Relaxed structures: Y2TlP3

In Y2TlP3, every Tl atom was replaced by Al or Bi. Each began in the structure of Y2TlP3, and the atoms and the lattice relaxed within its symmetry.

Y2BiP3 (P-6m2), held on the lattice of Y2TlP3, relaxed in PBEsol (GPAW):
{"group": "P-6m2", "cell": {"a": 3.939, "c": 10.074}, "sites": [["Bi", "1f", "2/3", "1/3", 0.5], ["P", "1a", 0, 0, 0], ["P", "2h", "1/3", "2/3", 0.3225], ["Y", "2i", "2/3", "1/3", 0.1657]]}
